Relaxed surfaces of Fe7GaAl4 (P-3m1)

Miller indices refer to the conventional cell with roughly a = 4.1 Å, c = 10.2 Å. A slab's termination, or an adsorbate's site, needn't be the most stable one. Unless it was free, the lattice is the bulk crystal's, which may come from another functional.

A (10-14) slab (20 Al, 35 Fe and 5 Ga atoms, net moment 86.1 μB), relaxed in r2SCAN:
60
Lattice="4.1325 0 0 0 17.5699 0 0 0 22.7165" pbc="T T F"
Al 0 0.132 7.03
Ga 0 14.789 7.021
Al 2.066 7.392 7.073
Al 0 11.654 7.068
Fe 2.066 16.238 7.149
Al 2.066 4.413 7.19
Fe 0 5.953 7.213
Fe 2.066 13.236 7.204
Fe 2.066 1.567 7.348
Fe 0 2.921 7.272
Fe 0 8.9 7.449
Fe 2.066 10.274 7.454
Fe 0 13.298 9.118
Fe 2.066 2.969 9.246
Fe 0 7.218 9.228
Fe 2.066 17.529 9.167
Al 0 1.485 9.331
Al 0 4.418 9.269
Al 2.066 8.694 9.34
Fe 0 10.345 9.347
Al 2.066 14.765 9.271
Fe 2.066 5.969 9.449
Ga 2.066 11.922 9.357
Fe 0 16.272 9.356
Fe 2.066 4.326 11.244
Fe 2.066 10.327 11.225
Fe 0 14.651 11.191
Al 2.066 1.493 11.295
Al 0 11.874 11.31
Fe 0 0.075 11.358
Al 0 5.845 11.407
Ga 0 8.86 11.358
Al 2.066 16.226 11.422
Fe 0 3.069 11.525
Fe 2.066 7.392 11.491
Fe 2.066 13.393 11.472
Fe 2.066 11.75 13.268
Fe 0 1.447 13.36
Al 2.066 2.954 13.445
Ga 2.066 5.797 13.359
Fe 0 7.374 13.37
Al 2.066 9.025 13.377
Al 0 13.301 13.448
Al 0 16.234 13.385
Fe 2.066 0.19 13.549
Fe 0 10.501 13.489
Fe 2.066 14.75 13.47
Fe 0 4.421 13.599
Fe 2.066 7.446 15.262
Fe 0 8.819 15.268
Fe 0 14.798 15.445
Fe 2.066 16.152 15.368
Fe 2.066 4.483 15.513
Fe 0 11.766 15.504
Al 2.066 13.306 15.526
Fe 2.066 1.481 15.567
Al 0 6.065 15.648
Al 2.066 10.327 15.643
Al 0 0.017 15.686
Ga 0 2.93 15.696

A (10-14) slab with H added as an adsorbate (40 Al, 70 Fe, 10 Ga and 1 H atoms, net moment 171.7 μB), relaxed in r2SCAN with the first 72 atoms held:
121
Lattice="8.2649 0 0 0 17.5699 0 0 0 22.7165" pbc="T T F"
Al 0 0.132 5.78
Al 4.132 0.132 5.78
Al 2.066 7.392 5.823
Al 6.199 7.392 5.823
Al 0 11.654 5.818
Al 4.132 11.654 5.818
Ga 0 14.789 5.771
Ga 4.132 14.789 5.771
Al 2.066 4.413 5.94
Al 6.199 4.413 5.94
Fe 2.066 16.238 5.899
Fe 6.199 16.238 5.899
Fe 0 2.921 6.022
Fe 4.132 2.921 6.022
Fe 0 5.953 5.963
Fe 4.132 5.953 5.963
Fe 2.066 13.236 5.954
Fe 6.199 13.236 5.954
Fe 2.066 1.567 6.098
Fe 6.199 1.567 6.098
Fe 0 8.9 6.199
Fe 4.132 8.9 6.199
Fe 2.066 10.274 6.204
Fe 6.199 10.274 6.204
Fe 0 13.298 7.868
Fe 4.132 13.298 7.868
Fe 2.066 17.529 7.917
Fe 6.199 17.529 7.917
Fe 2.066 2.969 7.996
Fe 6.199 2.969 7.996
Al 0 4.418 8.019
Al 4.132 4.418 8.019
Fe 0 7.218 7.978
Fe 4.132 7.218 7.978
Al 2.066 14.765 8.021
Al 6.199 14.765 8.021
Al 0 1.485 8.081
Al 4.132 1.485 8.081
Al 2.066 8.694 8.09
Al 6.199 8.694 8.09
Fe 0 10.345 8.097
Fe 4.132 10.345 8.097
Ga 2.066 11.922 8.107
Ga 6.199 11.922 8.107
Fe 0 16.272 8.106
Fe 4.132 16.272 8.106
Fe 2.066 5.969 8.199
Fe 6.199 5.969 8.199
Fe 0 14.651 9.941
Fe 4.132 14.651 9.941
Al 2.066 1.493 10.045
Al 6.199 1.493 10.045
Fe 2.066 4.326 9.994
Fe 6.199 4.326 9.994
Fe 2.066 10.327 9.975
Fe 6.199 10.327 9.975
Fe 0 0.075 10.108
Fe 4.132 0.075 10.108
Ga 0 8.86 10.108
Ga 4.132 8.86 10.108
Al 0 11.874 10.06
Al 4.132 11.874 10.06
Al 0 5.845 10.157
Al 4.132 5.845 10.157
Fe 2.066 7.392 10.241
Fe 6.199 7.392 10.241
Fe 2.066 13.393 10.222
Fe 6.199 13.393 10.222
Al 2.066 16.226 10.172
Al 6.199 16.226 10.172
Fe 0 3.069 10.275
Fe 4.132 3.069 10.275
Fe 2 11.75 12.022
Fe 6.131 11.752 12.023
Fe 4.111 1.447 12.126
Fe 8.243 1.449 12.133
Ga 2.098 5.793 12.095
Ga 6.212 5.795 12.124
Fe 4.104 7.384 12.129
Fe 8.238 7.367 12.149
Al 1.999 9.005 12.148
Al 6.143 9.034 12.113
Al 4.086 16.232 12.134
Al 8.221 16.232 12.133
Al 2.086 2.976 12.18
Al 6.216 2.975 12.175
Fe 4.045 10.495 12.236
Fe 8.19 10.499 12.238
Al 4.069 13.304 12.19
Al 8.203 13.304 12.189
Fe 2.015 14.755 12.232
Fe 6.147 14.756 12.233
Fe 2.024 0.178 12.28
Fe 6.155 0.175 12.277
Fe 0.052 4.427 12.352
Fe 4.171 4.422 12.356
Fe 5.963 7.491 14.007
Fe 3.909 8.821 14.029
Fe 8.063 8.827 14.031
Fe 1.794 7.384 14.053
Fe 1.855 16.165 14.124
Fe 5.983 16.17 14.124
Fe 1.792 1.502 14.244
Fe 5.851 4.415 14.243
Fe 1.741 4.467 14.233
Fe 3.942 11.767 14.245
Fe 8.064 11.771 14.245
Fe 3.913 14.805 14.189
Fe 8.045 14.805 14.186
Fe 5.955 1.491 14.253
Al 3.941 6.068 14.326
Al 1.864 13.31 14.29
Al 5.994 13.312 14.291
Al 3.894 0.036 14.439
Al 8.032 0.016 14.447
Ga 3.849 2.94 14.435
Ga 7.977 2.975 14.44
Al 7.909 6.021 14.355
Al 1.862 10.347 14.398
Al 5.995 10.326 14.388
H 2.263 5.973 15.089

A (10-14) slab with H added as an adsorbate (40 Al, 70 Fe, 10 Ga and 1 H atoms, net moment 172.4 μB), relaxed in r2SCAN with the first 72 atoms held:
121
Lattice="8.2649 0 0 0 17.5699 0 0 0 22.7165" pbc="T T F"
Al 0 0.132 5.78
Al 4.132 0.132 5.78
Al 2.066 7.392 5.823
Al 6.199 7.392 5.823
Al 0 11.654 5.818
Al 4.132 11.654 5.818
Ga 0 14.789 5.771
Ga 4.132 14.789 5.771
Al 2.066 4.413 5.94
Al 6.199 4.413 5.94
Fe 2.066 16.238 5.899
Fe 6.199 16.238 5.899
Fe 0 2.921 6.022
Fe 4.132 2.921 6.022
Fe 0 5.953 5.963
Fe 4.132 5.953 5.963
Fe 2.066 13.236 5.954
Fe 6.199 13.236 5.954
Fe 2.066 1.567 6.098
Fe 6.199 1.567 6.098
Fe 0 8.9 6.199
Fe 4.132 8.9 6.199
Fe 2.066 10.274 6.204
Fe 6.199 10.274 6.204
Fe 0 13.298 7.868
Fe 4.132 13.298 7.868
Fe 2.066 17.529 7.917
Fe 6.199 17.529 7.917
Fe 2.066 2.969 7.996
Fe 6.199 2.969 7.996
Al 0 4.418 8.019
Al 4.132 4.418 8.019
Fe 0 7.218 7.978
Fe 4.132 7.218 7.978
Al 2.066 14.765 8.021
Al 6.199 14.765 8.021
Al 0 1.485 8.081
Al 4.132 1.485 8.081
Al 2.066 8.694 8.09
Al 6.199 8.694 8.09
Fe 0 10.345 8.097
Fe 4.132 10.345 8.097
Ga 2.066 11.922 8.107
Ga 6.199 11.922 8.107
Fe 0 16.272 8.106
Fe 4.132 16.272 8.106
Fe 2.066 5.969 8.199
Fe 6.199 5.969 8.199
Fe 0 14.651 9.941
Fe 4.132 14.651 9.941
Al 2.066 1.493 10.045
Al 6.199 1.493 10.045
Fe 2.066 4.326 9.994
Fe 6.199 4.326 9.994
Fe 2.066 10.327 9.975
Fe 6.199 10.327 9.975
Fe 0 0.075 10.108
Fe 4.132 0.075 10.108
Ga 0 8.86 10.108
Ga 4.132 8.86 10.108
Al 0 11.874 10.06
Al 4.132 11.874 10.06
Al 0 5.845 10.157
Al 4.132 5.845 10.157
Fe 2.066 7.392 10.241
Fe 6.199 7.392 10.241
Fe 2.066 13.393 10.222
Fe 6.199 13.393 10.222
Al 2.066 16.226 10.172
Al 6.199 16.226 10.172
Fe 0 3.069 10.275
Fe 4.132 3.069 10.275
Fe 2.066 11.736 11.995
Fe 6.199 11.763 12.032
Fe 4.137 1.447 12.107
Fe 8.261 1.447 12.107
Ga 2.066 5.795 12.108
Ga 6.199 5.797 12.108
Fe 0 7.372 12.121
Fe 4.132 7.372 12.121
Al 2.066 9.023 12.125
Al 6.199 9.024 12.126
Al 0.003 16.221 12.149
Al 4.129 16.221 12.149
Al 2.066 2.957 12.188
Al 6.199 2.956 12.19
Fe 4.134 10.499 12.234
Fe 8.263 10.499 12.234
Al 4.134 13.318 12.215
Al 8.264 13.318 12.215
Fe 2.066 14.749 12.198
Fe 6.199 14.759 12.194
Fe 2.066 0.196 12.282
Fe 6.199 0.179 12.303
Fe 0 4.421 12.352
Fe 4.133 4.421 12.352
Fe 2.066 7.445 14.012
Fe 6.199 7.446 14.013
Fe 0.002 8.819 14.016
Fe 4.13 8.819 14.016
Fe 6.199 16.111 14.13
Fe 2.066 16.19 14.09
Fe 4.155 11.759 14.247
Fe 8.243 11.759 14.247
Al 2.066 13.224 14.223
Fe 2.066 1.483 14.304
Fe 6.199 1.486 14.308
Fe 2.066 4.48 14.263
Fe 6.199 4.48 14.258
Al 6.199 13.354 14.279
Fe 0.064 14.811 14.292
Fe 4.068 14.811 14.292
Al 4.139 0.03 14.434
Al 8.259 0.03 14.434
Al -0.001 6.065 14.401
Al 4.133 6.065 14.401
Al 2.066 10.331 14.389
Al 6.199 10.308 14.405
Ga 0.001 2.932 14.463
Ga 4.131 2.932 14.463
H 2.066 14.939 15.202

A (10-14) slab with N added as an adsorbate (40 Al, 70 Fe, 10 Ga and 1 N atoms, net moment 171.8 μB), relaxed in r2SCAN with the first 72 atoms held:
121
Lattice="8.2649 0 0 0 17.5699 0 0 0 22.7165" pbc="T T F"
Al 0 0.132 5.78
Al 4.132 0.132 5.78
Al 2.066 7.392 5.823
Al 6.199 7.392 5.823
Al 0 11.654 5.818
Al 4.132 11.654 5.818
Ga 0 14.789 5.771
Ga 4.132 14.789 5.771
Al 2.066 4.413 5.94
Al 6.199 4.413 5.94
Fe 2.066 16.238 5.899
Fe 6.199 16.238 5.899
Fe 0 2.921 6.022
Fe 4.132 2.921 6.022
Fe 0 5.953 5.963
Fe 4.132 5.953 5.963
Fe 2.066 13.236 5.954
Fe 6.199 13.236 5.954
Fe 2.066 1.567 6.098
Fe 6.199 1.567 6.098
Fe 0 8.9 6.199
Fe 4.132 8.9 6.199
Fe 2.066 10.274 6.204
Fe 6.199 10.274 6.204
Fe 0 13.298 7.868
Fe 4.132 13.298 7.868
Fe 2.066 17.529 7.917
Fe 6.199 17.529 7.917
Fe 2.066 2.969 7.996
Fe 6.199 2.969 7.996
Al 0 4.418 8.019
Al 4.132 4.418 8.019
Fe 0 7.218 7.978
Fe 4.132 7.218 7.978
Al 2.066 14.765 8.021
Al 6.199 14.765 8.021
Al 0 1.485 8.081
Al 4.132 1.485 8.081
Al 2.066 8.694 8.09
Al 6.199 8.694 8.09
Fe 0 10.345 8.097
Fe 4.132 10.345 8.097
Ga 2.066 11.922 8.107
Ga 6.199 11.922 8.107
Fe 0 16.272 8.106
Fe 4.132 16.272 8.106
Fe 2.066 5.969 8.199
Fe 6.199 5.969 8.199
Fe 0 14.651 9.941
Fe 4.132 14.651 9.941
Al 2.066 1.493 10.045
Al 6.199 1.493 10.045
Fe 2.066 4.326 9.994
Fe 6.199 4.326 9.994
Fe 2.066 10.327 9.975
Fe 6.199 10.327 9.975
Fe 0 0.075 10.108
Fe 4.132 0.075 10.108
Ga 0 8.86 10.108
Ga 4.132 8.86 10.108
Al 0 11.874 10.06
Al 4.132 11.874 10.06
Al 0 5.845 10.157
Al 4.132 5.845 10.157
Fe 2.066 7.392 10.241
Fe 6.199 7.392 10.241
Fe 2.066 13.393 10.222
Fe 6.199 13.393 10.222
Al 2.066 16.226 10.172
Al 6.199 16.226 10.172
Fe 0 3.069 10.275
Fe 4.132 3.069 10.275
Ga 6.199 5.797 12.032
Fe 2.065 11.758 12.017
Fe 6.197 11.761 12.015
Fe 0 1.439 12.114
Fe 4.133 1.44 12.112
Al 2.067 2.954 12.127
Al 2.065 9.034 12.106
Al 4.134 16.237 12.135
Al 8.262 16.237 12.136
Al 6.199 2.953 12.182
Ga 2.066 5.821 12.153
Fe 4.132 7.348 12.175
Fe 8.263 7.348 12.174
Al 6.197 9.006 12.156
Fe 4.141 10.509 12.237
Fe 8.253 10.51 12.239
Al 4.132 13.312 12.191
Al 8.263 13.312 12.192
Fe 2.065 14.763 12.226
Fe 6.198 14.76 12.218
Fe 2.066 0.17 12.25
Fe 6.198 0.179 12.281
Fe 4.15 4.448 12.438
Fe 8.249 4.447 12.438
Fe 6.193 7.306 14.01
Fe 4.178 8.856 14.028
Fe 8.212 8.855 14.028
Fe 2.062 7.667 14.131
Fe 2.062 16.205 14.107
Fe 6.193 16.156 14.12
Fe 2.059 1.507 14.209
Fe 2.062 4.188 14.237
Fe 6.198 4.564 14.193
Fe 0.006 11.793 14.247
Fe 4.118 11.792 14.245
Fe 0.002 14.814 14.196
Fe 4.12 14.814 14.195
Fe 6.196 1.484 14.278
Al 2.062 13.319 14.276
Al 6.194 13.328 14.275
Al 4.141 0.038 14.444
Al 8.247 0.034 14.448
Al 2.062 10.34 14.373
Al 6.195 10.396 14.389
Ga 4.182 2.888 14.501
Ga 8.208 2.888 14.505
Al 0.165 6.064 14.502
Al 3.961 6.064 14.503
N 2.063 5.963 14.996

A (10-14) slab with N added as an adsorbate (40 Al, 70 Fe, 10 Ga and 1 N atoms, net moment 171.7 μB), relaxed in r2SCAN with the first 72 atoms held:
121
Lattice="8.2649 0 0 0 17.5699 0 0 0 22.7165" pbc="T T F"
Al 0 0.132 5.78
Al 4.132 0.132 5.78
Al 2.066 7.392 5.823
Al 6.199 7.392 5.823
Al 0 11.654 5.818
Al 4.132 11.654 5.818
Ga 0 14.789 5.771
Ga 4.132 14.789 5.771
Al 2.066 4.413 5.94
Al 6.199 4.413 5.94
Fe 2.066 16.238 5.899
Fe 6.199 16.238 5.899
Fe 0 2.921 6.022
Fe 4.132 2.921 6.022
Fe 0 5.953 5.963
Fe 4.132 5.953 5.963
Fe 2.066 13.236 5.954
Fe 6.199 13.236 5.954
Fe 2.066 1.567 6.098
Fe 6.199 1.567 6.098
Fe 0 8.9 6.199
Fe 4.132 8.9 6.199
Fe 2.066 10.274 6.204
Fe 6.199 10.274 6.204
Fe 0 13.298 7.868
Fe 4.132 13.298 7.868
Fe 2.066 17.529 7.917
Fe 6.199 17.529 7.917
Fe 2.066 2.969 7.996
Fe 6.199 2.969 7.996
Al 0 4.418 8.019
Al 4.132 4.418 8.019
Fe 0 7.218 7.978
Fe 4.132 7.218 7.978
Al 2.066 14.765 8.021
Al 6.199 14.765 8.021
Al 0 1.485 8.081
Al 4.132 1.485 8.081
Al 2.066 8.694 8.09
Al 6.199 8.694 8.09
Fe 0 10.345 8.097
Fe 4.132 10.345 8.097
Ga 2.066 11.922 8.107
Ga 6.199 11.922 8.107
Fe 0 16.272 8.106
Fe 4.132 16.272 8.106
Fe 2.066 5.969 8.199
Fe 6.199 5.969 8.199
Fe 0 14.651 9.941
Fe 4.132 14.651 9.941
Al 2.066 1.493 10.045
Al 6.199 1.493 10.045
Fe 2.066 4.326 9.994
Fe 6.199 4.326 9.994
Fe 2.066 10.327 9.975
Fe 6.199 10.327 9.975
Fe 0 0.075 10.108
Fe 4.132 0.075 10.108
Ga 0 8.86 10.108
Ga 4.132 8.86 10.108
Al 0 11.874 10.06
Al 4.132 11.874 10.06
Al 0 5.845 10.157
Al 4.132 5.845 10.157
Fe 2.066 7.392 10.241
Fe 6.199 7.392 10.241
Fe 2.066 13.393 10.222
Fe 6.199 13.393 10.222
Al 2.066 16.226 10.172
Al 6.199 16.226 10.172
Fe 0 3.069 10.275
Fe 4.132 3.069 10.275
Fe 6.154 11.749 12.05
Fe 4.109 1.454 12.129
Fe 8.238 1.461 12.12
Ga 2.081 5.798 12.125
Ga 6.226 5.791 12.119
Fe 4.1 7.358 12.128
Fe 8.229 7.373 12.14
Al 2.015 9.01 12.126
Al 6.119 9.018 12.134
Fe 8.191 10.437 12.149
Fe 1.982 11.77 12.087
Al 4.118 13.301 12.136
Al 8.24 16.243 12.085
Al 2.089 2.982 12.173
Al 6.213 2.979 12.175
Fe 4.045 10.511 12.247
Al 8.172 13.322 12.194
Al 4.058 16.236 12.152
Fe 2.019 0.196 12.278
Fe 6.144 0.173 12.275
Fe 0.047 4.419 12.344
Fe 4.177 4.431 12.342
Fe 2.02 14.69 12.304
Fe 6.139 14.778 12.269
Fe 1.783 7.44 14.023
Fe 5.913 7.42 14.009
Fe 3.892 8.786 14.02
Fe 8.002 8.829 14.02
Fe 1.839 16.205 14.134
Fe 1.759 1.541 14.239
Fe 5.895 1.513 14.237
Fe 1.706 4.454 14.239
Fe 5.84 4.453 14.239
Fe 8.031 11.508 14.227
Fe 3.817 11.889 14.212
Fe 3.864 14.706 14.161
Fe 7.996 14.997 14.175
Fe 5.899 16.218 14.155
Al 3.835 0.08 14.448
Al 7.994 0.062 14.391
Ga 3.818 2.983 14.449
Al 3.815 6.039 14.396
Al 7.954 6.043 14.391
Al 1.892 10.239 14.447
Al 5.842 10.323 14.407
Al 6.074 13.3 14.356
Ga 7.94 2.979 14.454
Al 1.68 13.334 14.47
N 8.005 13.284 14.888

A (10-14) slab (40 Al, 70 Fe and 10 Ga atoms, net moment 172 μB), relaxed in r2SCAN with the first 72 atoms held:
120
Lattice="8.2649 0 0 0 17.5699 0 0 0 22.7165" pbc="T T F"
Al 0 0.132 5.78
Al 4.132 0.132 5.78
Al 2.066 7.392 5.823
Al 6.199 7.392 5.823
Al 0 11.654 5.818
Al 4.132 11.654 5.818
Ga 0 14.789 5.771
Ga 4.132 14.789 5.771
Al 2.066 4.413 5.94
Al 6.199 4.413 5.94
Fe 2.066 16.238 5.899
Fe 6.199 16.238 5.899
Fe 0 2.921 6.022
Fe 4.132 2.921 6.022
Fe 0 5.953 5.963
Fe 4.132 5.953 5.963
Fe 2.066 13.236 5.954
Fe 6.199 13.236 5.954
Fe 2.066 1.567 6.098
Fe 6.199 1.567 6.098
Fe 0 8.9 6.199
Fe 4.132 8.9 6.199
Fe 2.066 10.274 6.204
Fe 6.199 10.274 6.204
Fe 0 13.298 7.868
Fe 4.132 13.298 7.868
Fe 2.066 17.529 7.917
Fe 6.199 17.529 7.917
Fe 2.066 2.969 7.996
Fe 6.199 2.969 7.996
Al 0 4.418 8.019
Al 4.132 4.418 8.019
Fe 0 7.218 7.978
Fe 4.132 7.218 7.978
Al 2.066 14.765 8.021
Al 6.199 14.765 8.021
Al 0 1.485 8.081
Al 4.132 1.485 8.081
Al 2.066 8.694 8.09
Al 6.199 8.694 8.09
Fe 0 10.345 8.097
Fe 4.132 10.345 8.097
Ga 2.066 11.922 8.107
Ga 6.199 11.922 8.107
Fe 0 16.272 8.106
Fe 4.132 16.272 8.106
Fe 2.066 5.969 8.199
Fe 6.199 5.969 8.199
Fe 0 14.651 9.941
Fe 4.132 14.651 9.941
Al 2.066 1.493 10.045
Al 6.199 1.493 10.045
Fe 2.066 4.326 9.994
Fe 6.199 4.326 9.994
Fe 2.066 10.327 9.975
Fe 6.199 10.327 9.975
Fe 0 0.075 10.108
Fe 4.132 0.075 10.108
Ga 0 8.86 10.108
Ga 4.132 8.86 10.108
Al 0 11.874 10.06
Al 4.132 11.874 10.06
Al 0 5.845 10.157
Al 4.132 5.845 10.157
Fe 2.066 7.392 10.241
Fe 6.199 7.392 10.241
Fe 2.066 13.393 10.222
Fe 6.199 13.393 10.222
Al 2.066 16.226 10.172
Al 6.199 16.226 10.172
Fe 0 3.069 10.275
Fe 4.132 3.069 10.275
Fe 2.006 11.751 12.023
Fe 6.138 11.751 12.023
Fe 4.111 1.447 12.124
Fe 8.243 1.447 12.124
Ga 2.094 5.797 12.125
Ga 6.227 5.795 12.125
Fe 4.111 7.373 12.135
Fe 8.244 7.374 12.137
Al 2.012 9.022 12.124
Al 6.144 9.022 12.124
Al 4.092 16.233 12.132
Al 8.224 16.233 12.131
Al 2.087 2.971 12.184
Al 6.218 2.971 12.186
Fe 4.059 10.495 12.237
Fe 8.192 10.495 12.237
Al 4.077 13.302 12.188
Al 8.209 13.302 12.188
Fe 2.021 14.752 12.233
Fe 6.153 14.753 12.234
Fe 2.024 0.182 12.286
Fe 6.156 0.182 12.287
Fe 0.052 4.423 12.339
Fe 4.181 4.425 12.342
Fe 1.819 7.445 14.012
Fe 5.952 7.445 14.012
Fe 3.917 8.82 14.026
Fe 8.05 8.821 14.028
Fe 1.861 16.163 14.126
Fe 5.993 16.164 14.127
Fe 1.744 4.452 14.246
Fe 5.871 4.451 14.248
Fe 3.939 11.767 14.242
Fe 8.072 11.767 14.241
Fe 3.92 14.801 14.181
Fe 8.053 14.801 14.181
Fe 1.826 1.495 14.273
Fe 5.961 1.494 14.275
Al 1.869 13.31 14.291
Al 6.002 13.31 14.291
Al 3.91 0.027 14.437
Al 8.043 0.025 14.436
Ga 3.868 2.959 14.447
Ga 8.001 2.962 14.444
Al 3.855 6.047 14.387
Al 7.989 6.045 14.386
Al 1.862 10.329 14.393
Al 5.994 10.329 14.393
